Relaxed point defects in Ag2CuPO4 (P1)

Each is one defect in a periodic cell, named by the atoms that it adds and removes. Nearby atoms may have rearranged, and its site needn't be the most stable one. Unless it was free, the lattice is the bulk crystal's, which may come from another functional.

P in place of one Ag atom (Ag15Cu8O32P9, charge +2), loosely relaxed in r2SCAN:
64
Lattice="9.8836 0.0001 -0.0654 -1.211 -5.6113 8.4272 -4.6639 -4.2274 -8.321" pbc="T T T"
Ag 0.241 -4.204 -8.219
Ag -2.121 -4.166 -6.352
Ag 2.134 -4.367 -5.958
O 5.471 -3.349 -5.583
O -1.061 -5.909 -5.286
O 3.747 -5.779 -5.266
O 0.596 -2.909 -5.298
Cu 4.368 -3.935 -4.17
Ag -2.876 -6.954 -4.142
Cu -0.519 -3.833 -4.091
O 1.042 -5.166 -3.153
O -3.924 -5.217 -3.105
O -1.771 -3.979 -2.689
O 3.284 -4.066 -2.648
Ag 4.373 -6.73 -2.426
Ag 4.867 -2.031 -2.353
Ag -0.468 -6.719 -2.137
P 2.012 -4.672 -2.048
P -3.003 -4.62 -2.028
Ag -0.336 -2.287 -1.863
O 2.478 -5.92 -1.2
O 6.135 -3.615 -1.216
O 0.79 -8.441 -1.097
O -2.422 -5.78 -1.142
O 1.319 -3.685 -1.108
O 2.959 -1.119 -1.095
O 7.532 -0.994 -1.042
Ag 4.473 -4.97 -0.046
Cu -3.45 -6.702 0.085
Ag -0.479 -4.755 0.065
Cu 1.335 -6.61 0.182
Cu 1.753 -1.886 0.236
Cu 6.575 -1.896 0.243
O 3.544 -9.091 0.415
O -1.928 -7.934 1.041
O 8.304 -3.062 1.042
O 3.293 -3.348 1.125
O 5.304 -7.459 1.244
P 3.987 -8.089 1.617
O 2.823 -7.144 1.742
O 0.146 -6.643 1.686
O 5.612 -2.449 1.699
O 0.647 -2.006 1.781
Ag 6.701 -4.763 1.933
P -1.113 -7.349 2.211
Ag 1.718 -4.749 2.197
P 4.218 -2.833 2.236
P -0.689 -2.567 2.262
O -1.965 -6.389 3.065
O 4.6 -4.025 3.183
O -0.316 -3.785 3.195
Ag 1.817 -7.293 3.771
Ag 6.137 -7.655 4.084
Ag 6.656 -2.862 4.201
Cu -1.294 -4.738 4.498
Cu 3.559 -4.61 4.576
O 0.497 -6.164 5.142
O 5.489 -5.7 5.171
O 2.443 -4.715 6.055
P 1.29 -5.664 6.333
O 7.716 -4.972 6.265
P 6.098 -5.371 6.513
O 0.173 -4.784 7.14
P -1.137 -5.669 7.558

P in place of one Cu atom (Ag16Cu7O32P9, charge +2), loosely relaxed in r2SCAN:
64
Lattice="9.8836 0.0001 -0.0654 -1.211 -5.6113 8.4272 -4.6639 -4.2274 -8.321" pbc="T T T"
Ag 0.419 -4.294 -8.244
Ag 2.451 -4.156 -6.244
Ag -2.699 -4.496 -5.897
O 0.141 -3.275 -5.698
O 3.778 -5.873 -5.352
O 5.287 -3.228 -5.401
O -1.116 -5.958 -5.299
Ag 1.992 -7.015 -4.174
Ag 7.467 -2.179 -4.168
Cu -0.616 -4.03 -4.115
Cu 4.191 -3.745 -4.041
O 1.125 -5.096 -3.184
O -3.891 -5.444 -3.062
O -1.609 -4.418 -2.555
O 3.275 -3.911 -2.482
Ag 4.181 -6.733 -2.443
Ag -0.028 -1.916 -2.406
Ag -0.317 -6.845 -2.195
Ag 4.942 -2.04 -2.1
P -2.95 -4.894 -1.985
P 1.956 -4.549 -2.01
O 6.245 -3.852 -1.183
O 1.155 -3.524 -1.197
O 7.812 -1.13 -1.245
O 0.755 -8.681 -1.099
O -2.468 -6.129 -1.055
O 2.412 -5.748 -1.087
O -3.911 -8.167 -0.948
O 2.957 -0.671 -0.804
Ag 4.495 -5.18 0.048
Ag -0.437 -4.845 -0.039
Ag 9.67 -0.342 -0.006
Cu 1.363 -6.768 0.142
Cu 6.781 -2.021 0.09
P -3.507 -7.001 0.173
Cu 1.838 -1.879 0.168
O 2.986 -8.163 0.824
O -2.119 -7.685 0.752
O 3.382 -3.306 1.019
O -1.674 -3.328 1.15
O 5.472 -7.891 1.371
O 5.538 -2.047 1.523
O 0.19 -7.106 1.613
O 0.552 -2.186 1.551
Ag 6.563 -4.97 1.833
P 3.974 -7.761 1.91
Ag 1.771 -4.812 1.965
P -1.204 -7.496 2.092
P 4.295 -2.718 2.113
P -0.73 -2.724 2.21
O 3.665 -6.392 2.483
O -1.893 -6.487 2.983
O 4.835 -3.88 3.03
O -0.205 -3.883 3.138
Ag 1.8 -6.924 4.038
Ag 1.83 -2.951 4.153
Cu 3.781 -4.67 4.399
Cu -1.332 -4.628 4.424
O 5.221 -6.012 5.226
O 0.401 -5.69 5.547
O 7.453 -4.899 5.806
O 2.702 -4.711 5.965
P 6.147 -5.488 6.355
P 1.403 -5.204 6.585
